Relaxed structures: Pnma BeAl2O4(010) on F-43m GaN(110)

1 cell of BeAl2O4(010) on 3 of GaN(110), with [001] along [001]; the film is strained by +1.9% and +1.7% in the plane and −0.7% along its normal. The learned potential PET-MAD placed the film on the substrate, for up to three pairs of terminations. DFT then relaxed up to 6 Å on each side of the interface, with the rest of the substrate held and the rest of the film rigid, and the same atoms of each slab alone.

The interface (24 Al, 12 Be, 36 Ga, 36 N and 48 O atoms), relaxed in r2SCAN+rVV10:
156
Lattice="0 4.4965 0 -9.5386 0 0 0 0 50.4" pbc="T T F"
N -9.536 3.362 7.582
N -6.356 3.362 7.582
N -3.177 3.362 7.582
Ga -7.947 2.466 7.81
Ga -4.767 2.466 7.81
Ga -1.588 2.466 7.81
Ga -9.537 0.015 9.14
Ga -6.357 0.015 9.14
Ga -3.177 0.015 9.14
N -7.947 1.116 9.18
N -4.768 1.116 9.18
N -1.588 1.116 9.18
Ga -7.948 2.258 10.791
Ga -4.768 2.258 10.791
Ga -1.589 2.258 10.791
N -6.358 3.382 10.764
N -3.179 3.382 10.764
N 0.001 3.382 10.764
Ga -6.359 0 12.357
Ga -3.179 0 12.357
Ga 0 0 12.357
N -7.949 1.124 12.357
N -4.769 1.124 12.357
N -1.59 1.124 12.357
Ga -7.949 2.248 13.947
Ga -4.769 2.248 13.947
Ga -1.59 2.248 13.947
N -6.359 3.372 13.947
N -3.179 3.372 13.947
N 0 3.372 13.947
Ga -6.359 0 15.537
Ga -3.179 0 15.537
Ga 0 0 15.537
N -7.949 1.124 15.537
N -4.769 1.124 15.537
N -1.59 1.124 15.537
Ga -7.949 2.248 17.127
Ga -4.769 2.248 17.127
Ga -1.59 2.248 17.127
N -6.359 3.372 17.127
N -3.179 3.372 17.127
N 0 3.372 17.127
Ga -6.359 0 18.716
Ga -3.179 0 18.716
Ga 0 0 18.716
N -7.949 1.124 18.716
N -4.769 1.124 18.716
N -1.59 1.124 18.716
Ga -7.948 2.25 20.296
Ga -4.767 2.246 20.316
Ga -1.588 2.249 20.296
N -9.537 3.373 20.312
N -6.357 3.369 20.295
N -3.179 3.371 20.303
Ga -3.184 0.007 21.879
Ga -0.003 0.011 21.894
N -7.946 1.116 21.876
N -4.764 1.128 21.911
N -1.588 1.135 21.876
Ga -6.343 4.495 21.872
Ga -7.939 2.256 23.442
N -6.341 3.315 23.42
Ga -1.595 2.308 23.464
N -9.517 3.4 23.532
N -3.204 3.376 23.49
Ga -4.765 2.199 23.575
Ga -3.154 0.215 24.887
Ga -0.069 0.213 24.997
N -7.868 1.09 24.983
N -1.63 1.236 25
Ga -6.294 4.406 24.96
N -4.794 1.024 25.177
O -6.435 3.182 26.489
Al -7.563 1.831 26.608
O -0.084 0.241 26.878
O -7.178 0.573 27.908
O -2.51 0.753 27.92
O -8.739 2.536 27.853
O -4.072 3.016 27.852
Be -8.732 4.127 27.931
Al -0.875 1.439 28.016
Be -3.84 1.527 27.962
Al -5.703 3.839 28.026
O -4.707 0.62 29.037
Al -3.063 3.923 29.061
O -9.36 0.46 29.265
Al -7.877 1.631 29.272
O -1.509 2.753 29.283
O -6.363 2.81 29.367
O -2.259 0.346 30.564
O -6.998 0.683 30.609
Al -5.267 1.641 30.58
Be -2.249 1.944 30.556
O -3.733 2.728 30.553
O -8.517 2.798 30.611
Be -7.021 3.599 30.633
Al -0.529 3.884 30.624
Al -7.882 1.639 31.941
O -1.557 2.729 31.861
O -6.324 2.793 31.862
Al -3.111 3.887 31.941
O -9.44 0.484 32.021
O -4.667 0.547 32.022
O -7.254 0.467 33.297
O -2.48 0.554 33.297
Be -4.004 1.346 33.297
Al -0.943 1.651 33.297
O -8.738 2.594 33.297
O -3.973 2.933 33.297
Al -5.709 3.873 33.297
Be -8.753 4.185 33.297
O -9.438 0.483 34.574
O -4.667 0.548 34.573
Al -7.881 1.639 34.654
O -1.559 2.73 34.732
O -6.324 2.795 34.733
Al -3.112 3.887 34.653
O -2.249 0.343 36.009
O -7.023 0.683 36.009
Al -5.281 1.627 36.01
Be -2.221 1.932 36.009
O -3.744 2.723 36.009
O -8.507 2.812 36.009
Be -7.01 3.59 36.009
Al -0.514 3.901 36.01
O -1.557 2.729 37.285
O -6.324 2.793 37.286
O -9.44 0.484 37.445
O -4.667 0.547 37.446
Al -7.882 1.639 37.364
Al -3.111 3.887 37.365
O -2.472 0.553 38.685
Be -3.982 1.341 38.675
Al -0.922 1.649 38.696
O -8.734 2.602 38.743
O -3.987 2.919 38.693
Al -5.736 3.867 38.739
Be -8.737 4.2 38.731
O -7.257 0.476 38.752
O -4.641 0.52 39.928
O -9.461 0.528 40.014
Al -3.13 3.885 40.004
O -1.615 2.736 40.095
Al -7.907 1.687 40.255
O -6.327 2.836 40.282
Al -0.622 3.786 41.249
Be -7.213 3.763 41.264
O -2.214 0.423 41.352
Al -5.22 1.399 41.408
O -3.812 2.722 41.394
O -8.558 3.007 41.424
O -6.925 0.734 41.48
Be -2.29 1.991 41.476
O -1.665 2.953 42.641
Al -3.175 3.964 42.591
O -4.481 0.548 42.815

The strained slab of Pnma BeAl2O4(010) alone (24 Al, 12 Be and 48 O atoms), relaxed in r2SCAN+rVV10:
84
Lattice="0 4.4965 0 -9.5386 0 0 0 0 30.24" pbc="T T F"
O -6.515 2.809 6.955
O -9.321 0.708 7.13
Al -7.809 1.719 7.176
O -4.062 2.985 8.293
Be -8.694 4.244 8.293
O -7.175 0.484 8.382
O -2.425 0.762 8.351
O -8.768 2.677 8.422
Al -5.77 3.649 8.362
Be -3.772 1.517 8.511
Al -0.827 1.54 8.52
O -4.653 0.597 9.499
Al -3.081 3.94 9.518
O -9.372 0.492 9.676
Al -7.855 1.645 9.764
O -6.339 2.774 9.846
O -1.522 2.784 9.758
O -2.249 0.36 11.028
Al -5.248 1.627 11.037
Be -2.249 1.957 11.038
O -3.726 2.734 11.019
O -6.995 0.678 11.078
O -8.51 2.808 11.087
Be -7 3.597 11.098
Al -0.523 3.902 11.079
O -1.548 2.736 12.329
O -6.315 2.8 12.329
Al -7.872 1.645 12.408
Al -3.101 3.893 12.408
O -9.431 0.49 12.489
O -4.657 0.553 12.489
O -7.244 0.474 13.764
O -2.471 0.56 13.765
Be -3.995 1.352 13.764
Al -0.933 1.658 13.765
O -8.729 2.6 13.765
O -3.963 2.939 13.764
Al -5.7 3.879 13.765
Be -8.743 4.191 13.765
O -9.429 0.49 15.041
O -4.657 0.554 15.041
Al -7.871 1.645 15.121
Al -3.102 3.893 15.121
O -1.549 2.736 15.2
O -6.315 2.801 15.201
O -2.24 0.35 16.477
O -7.014 0.69 16.476
Al -5.272 1.633 16.478
Be -2.212 1.938 16.476
O -3.735 2.729 16.476
O -8.498 2.819 16.476
Be -7 3.596 16.477
Al -0.504 3.908 16.477
Al -7.872 1.645 17.832
O -1.548 2.736 17.753
O -6.315 2.8 17.753
Al -3.101 3.893 17.832
O -9.431 0.49 17.913
O -4.657 0.553 17.913
Be -3.973 1.348 19.142
O -7.248 0.482 19.22
O -2.462 0.56 19.153
Al -0.912 1.655 19.164
O -8.725 2.609 19.211
O -3.978 2.926 19.16
Al -5.727 3.873 19.207
Be -8.727 4.206 19.199
O -4.632 0.526 20.395
O -9.451 0.535 20.481
Al -3.12 3.891 20.471
O -1.605 2.742 20.563
Al -7.897 1.694 20.722
O -6.317 2.842 20.749
Be -7.203 3.769 21.731
Al -0.612 3.792 21.717
O -2.205 0.43 21.819
O -6.915 0.74 21.948
Al -5.21 1.406 21.875
Be -2.281 1.998 21.943
O -3.803 2.728 21.861
O -8.549 3.014 21.891
O -1.655 2.959 23.109
Al -3.166 3.971 23.059
O -4.472 0.554 23.283
